Relaxed surfaces of La2NiAl6Si4 (R-3m)

Miller indices refer to the conventional cell with roughly a = 4.2 Å, c = 52.3 Å. A slab's termination, or an adsorbate's site, needn't be the most stable one. Unless it was free, the lattice is the bulk crystal's, which may come from another functional.

A (10-17) slab (24 Al, 8 La, 4 Ni and 16 Si atoms), relaxed in r2SCAN:
52
Lattice="4.1439 0 0 -2.072 19.488 0 0 0 27.4156" pbc="T T F"
Al 0 2.046 8.188
Al 2.072 10.252 8.225
Si 2.072 3.421 8.403
Al 0 18.348 8.46
Si 0 11.455 8.59
La 0 5.564 8.706
Si 2.072 7.893 8.715
La 2.072 13.712 8.965
Si 0 15.918 9.119
Ni 2.072 19.417 9.085
Al 0 9.006 9.69
Al 2.072 1.104 9.79
Al 2.072 17.179 9.981
Al 2.072 3.664 11.004
Al 0 11.841 11.087
Al 0 0.384 11.421
Si 0 5.017 11.644
La 2.072 7.242 11.911
Si 2.072 12.986 11.925
Ni 2.072 1.532 12.163
Si 0 9.555 12.171
La 0 15.32 12.195
Si 2.072 17.491 12.551
Al 0 2.652 12.869
Al 2.072 10.687 13.012
Al 0 18.853 13.21
Al 0 5.261 14.206
Al 2.072 13.427 14.404
Al 2.072 1.974 14.546
Si 2.072 6.623 14.865
La 0 8.794 15.22
Si 0 14.559 15.245
Ni 0 3.094 15.252
Si 2.072 11.128 15.49
La 2.072 16.872 15.505
Si 0 19.097 15.772
Al 2.072 4.242 15.995
Al 0 12.273 16.328
Al 0 0.962 16.411
Al 2.072 6.935 17.434
Al 0 3.522 17.626
Al 0 15.108 17.725
Ni 2.072 4.697 18.331
Si 0 8.196 18.296
La 2.072 10.403 18.45
Si 2.072 16.221 18.701
La 0 18.55 18.709
Si 0 12.659 18.826
Si 0 1.205 19.012
Al 0 5.766 18.956
Al 2.072 2.58 19.228
Al 2.072 13.862 19.191

A (0001) slab (6 Al, 2 La, 1 Ni and 4 Si atoms), relaxed in r2SCAN:
13
Lattice="4.1439 0 0 -2.072 3.5887 0 0 0 31.39" pbc="T T F"
Al 0 0 8.001
Si 0 2.392 8.358
La 2.072 1.196 10.526
Si 0 0 12.404
Al 0 2.392 13.302
Al 0 0 15.05
Ni 0 2.392 15.695
Al 2.072 1.196 16.339
Al 0 2.392 18.088
Si 2.072 1.196 18.986
La 0 0 20.864
Si 0 2.392 23.032
Al 2.072 1.196 23.389

A (1 0 -1 10) slab (24 Al, 8 La, 4 Ni and 16 Si atoms), relaxed in r2SCAN:
52
Lattice="4.1439 0 0 0 21.2782 0 0 0 27.2311" pbc="T T F"
Al 0 2.125 8.232
Si 2.072 3.52 8.24
La 0 5.832 8.187
Si 2.072 8.059 8.15
Al 0 9.306 8.743
Al 2.072 20.172 8.916
Ni 0 0.073 9.355
Al 0 11.851 9.535
Si 2.072 17.794 9.82
Al 2.072 1.353 9.871
La 0 15.517 10.048
Si 2.072 13.194 10.053
Al 0 19.186 10.496
Al 2.072 4.038 10.779
Si 0 5.438 11.24
La 2.072 7.679 11.208
Si 0 9.899 11.252
Al 0 0.809 11.624
Al 2.072 11.213 11.726
Ni 2.072 2.045 12.187
Al 2.072 14.023 12.467
Al 0 3.28 12.722
La 2.072 17.652 12.946
Si 0 19.864 12.986
Si 0 15.288 13.098
Al 2.072 0.014 13.493
Al 0 6.039 13.738
Si 2.072 12.043 14.133
Si 2.072 7.467 14.245
La 0 9.679 14.285
Al 2.072 2.773 14.509
Al 0 13.308 14.764
Ni 0 4.008 15.045
Al 0 16.118 15.505
Al 2.072 5.244 15.607
Si 2.072 0.614 15.991
Si 2.072 17.431 15.979
La 0 19.652 16.023
Al 0 2.015 16.452
Al 2.072 8.145 16.735
La 2.072 11.814 17.184
Si 0 14.137 17.178
Al 0 4.7 17.36
Si 0 9.536 17.411
Al 2.072 15.48 17.696
Ni 2.072 5.979 17.876
Al 0 7.159 18.315
Al 2.072 18.025 18.488
La 2.072 0.221 19.044
Si 0 2.533 18.991
Al 2.072 3.927 18.999
Si 0 19.272 19.081

A (10-14) slab (36 Al, 12 La, 6 Ni and 24 Si atoms), relaxed in r2SCAN:
78
Lattice="4.1439 0 0 0 36.4724 0 0 0 25.7254" pbc="T T F"
Si 0.009 7.399 7.831
Si 0.009 25.635 7.831
La 2.081 9.593 8.472
La 2.081 27.829 8.472
Al 2.081 6.186 8.717
Al 2.081 24.422 8.717
Al 0.009 14.251 8.893
Al 0.009 32.487 8.893
Al 2.081 17.547 9.1
Al 2.081 35.783 9.1
Si 0.009 11.768 9.168
Si 0.009 30.005 9.168
Si 0.009 0.654 9.457
Si 0.009 18.89 9.457
Ni 2.081 15.272 9.633
Ni 2.081 33.508 9.633
La 2.081 2.796 10.079
La 2.081 21.033 10.079
Al 2.081 12.897 10.201
Al 2.081 31.133 10.201
Al 0.009 7.546 10.331
Al 0.009 25.782 10.331
Al 0.009 16.342 10.445
Al 0.009 34.579 10.445
Si 0.009 5.02 10.588
Si 0.009 23.256 10.588
Si 2.081 8.45 11.358
Si 2.081 26.686 11.358
Al 2.081 5.915 11.774
Al 2.081 24.152 11.774
Al 2.081 15.292 12.001
Al 2.081 33.529 12.001
Al 0.009 0.444 12.053
La 0.009 10.656 12.074
Al 0.009 18.681 12.053
La 0.009 28.892 12.074
Si 2.081 12.781 12.793
Ni 0.009 16.351 12.838
Si 2.081 31.017 12.793
Ni 0.009 34.587 12.838
Si 2.081 1.686 12.884
Si 2.081 19.922 12.884
La 0.009 3.81 13.603
Al 0.009 14.022 13.624
La 0.009 22.047 13.603
Al 0.009 32.258 13.624
Al 2.081 17.41 13.676
Al 2.081 35.646 13.676
Al 2.081 8.551 13.902
Al 2.081 26.787 13.902
Si 2.081 6.017 14.319
Si 2.081 24.253 14.319
Si 0.009 9.446 15.088
Si 0.009 27.682 15.088
Al 0.009 16.36 15.232
Al 0.009 34.596 15.232
Al 0.009 6.92 15.346
Al 0.009 25.157 15.346
Al 2.081 1.57 15.476
Al 2.081 19.806 15.476
La 2.081 11.67 15.597
La 2.081 29.906 15.597
Ni 2.081 17.431 16.044
Ni 2.081 35.667 16.044
Si 0.009 13.813 16.219
Si 0.009 32.049 16.219
Si 0.009 2.698 16.509
Si 0.009 20.934 16.509
Al 2.081 15.156 16.577
Al 2.081 33.392 16.577
Al 0.009 0.215 16.783
Al 0.009 18.451 16.783
Al 2.081 8.28 16.96
Al 2.081 26.516 16.96
La 2.081 4.873 17.205
La 2.081 23.11 17.205
Si 0.009 7.067 17.845
Si 0.009 25.304 17.845
